Relaxed surfaces of LiMgPdGa (F-43m)

Miller indices refer to the conventional cell with roughly a = 6.3 Å. A slab's termination, or an adsorbate's site, needn't be the most stable one. Unless it was free, the lattice is the bulk crystal's, which may come from another functional.

A (110) slab (4 Ga, 4 Li, 4 Mg and 4 Pd atoms), relaxed in RPBE:
16
Lattice="4.489 0 0 0 6.3485 0 0 0 21.0536" pbc="T T F"
Li 0 6.161 7.012
Mg 2.245 1.715 7.064
Ga 2.245 4.648 7.189
Pd 0 3.272 7.361
Pd 2.245 0.039 9.287
Ga 0 1.577 9.361
Li 2.245 3.185 9.418
Mg 0 4.798 9.5
Li 0 0.011 11.636
Mg 2.245 1.624 11.553
Ga 2.245 4.751 11.693
Pd 0 3.213 11.767
Pd 2.245 0.098 13.692
Ga 0 1.474 13.864
Li 2.245 2.986 14.041
Mg 0 4.89 13.989

A (110) slab with O2H added as an adsorbate (8 Ga, 1 H, 8 Li, 8 Mg, 2 O and 8 Pd atoms), relaxed in RPBE with the first 16 atoms held:
35
Lattice="4.489 6.3485 0 -4.489 6.3485 0 0 0 21.0536" pbc="T T F"
Li 0 6.161 5.762
Mg -2.245 8.064 5.814
Mg 2.245 8.064 5.814
Li 0 12.509 5.762
Ga -2.245 4.648 5.939
Ga 2.245 4.648 5.939
Pd 0 3.272 6.111
Pd 0 9.62 6.111
Pd -2.245 6.387 8.037
Pd 2.245 6.387 8.037
Ga 0 1.577 8.111
Ga 0 7.925 8.111
Li -2.245 3.185 8.168
Li 2.245 3.185 8.168
Mg 0 4.798 8.25
Mg 0 11.146 8.25
Ga -2.26 4.808 10.256
Mg 2.18 7.854 10.272
Pd 0.026 9.54 10.329
Mg -2.199 7.992 10.427
Li -0.009 12.607 10.457
Pd -0.062 3.141 10.566
Ga 2.239 4.614 10.599
Li 0.014 6.001 10.926
Pd -2.233 6.327 12.418
Pd 2.335 6.463 12.503
Ga 0.111 1.322 12.64
Mg -1.996 3.439 12.673
Ga 0.074 7.785 12.8
Mg -0.184 10.975 12.867
Li 0.561 4.406 13.425
O 0.712 9.42 13.726
O -1.009 3.798 14.463
H -1.316 4.657 14.813
Li 2.064 8.857 14.945

A (110) slab with O2H added as an adsorbate (8 Ga, 1 H, 8 Li, 8 Mg, 2 O and 8 Pd atoms), relaxed in RPBE with the first 16 atoms held:
35
Lattice="4.489 6.3485 0 -4.489 6.3485 0 0 0 21.0536" pbc="T T F"
Li 0 6.161 5.762
Mg -2.245 8.064 5.814
Mg 2.245 8.064 5.814
Li 0 12.509 5.762
Ga -2.245 4.648 5.939
Ga 2.245 4.648 5.939
Pd 0 3.272 6.111
Pd 0 9.62 6.111
Pd -2.245 6.387 8.037
Pd 2.245 6.387 8.037
Ga 0 1.577 8.111
Ga 0 7.925 8.111
Li -2.245 3.185 8.168
Li 2.245 3.185 8.168
Mg 0 4.798 8.25
Mg 0 11.146 8.25
Pd 0 9.475 10.3
Li -0.003 12.609 10.34
Pd 0.006 3.169 10.417
Mg -2.241 8.003 10.442
Ga -2.237 4.682 10.488
Ga 2.235 4.673 10.515
Li 0.002 6.319 10.512
Mg 2.242 8.003 10.462
Ga -0.021 1.282 12.47
Pd -2.268 6.384 12.453
Pd 2.233 6.359 12.485
Ga 0.029 7.859 12.728
Mg 0.01 10.903 12.663
Mg -0.061 4.724 12.815
Li -2.407 8.838 13.921
Li 2.525 8.823 14.103
O -0.598 3.76 14.501
O 0.699 3.218 15.152
H 0.823 3.916 15.82

A (110) slab (8 Ga, 8 Li, 8 Mg and 8 Pd atoms), relaxed in RPBE with the first 16 atoms held:
32
Lattice="4.489 6.3485 0 -4.489 6.3485 0 0 0 21.0536" pbc="T T F"
Li 0 6.161 5.762
Mg -2.245 8.064 5.814
Mg 2.245 8.064 5.814
Li 0 12.509 5.762
Ga -2.245 4.648 5.939
Ga 2.245 4.648 5.939
Pd 0 3.272 6.111
Pd 0 9.62 6.111
Pd -2.245 6.387 8.037
Pd 2.245 6.387 8.037
Ga 0 1.577 8.111
Ga 0 7.925 8.111
Li -2.245 3.185 8.168
Li 2.245 3.185 8.168
Mg 0 4.798 8.25
Mg 0 11.146 8.25
Mg -2.245 7.962 10.322
Mg 2.244 7.962 10.322
Li -0.001 0.003 10.402
Li -0.001 6.352 10.402
Pd -0.001 3.194 10.477
Ga -2.245 4.723 10.471
Ga 2.244 4.724 10.471
Pd -0.001 9.543 10.476
Pd -2.246 6.425 12.453
Pd 2.243 6.425 12.453
Ga -0.001 1.46 12.639
Ga -0.001 7.808 12.639
Mg -0.001 4.85 12.736
Mg -0.001 11.198 12.736
Li -2.246 9.304 12.853
Li 2.243 9.303 12.854
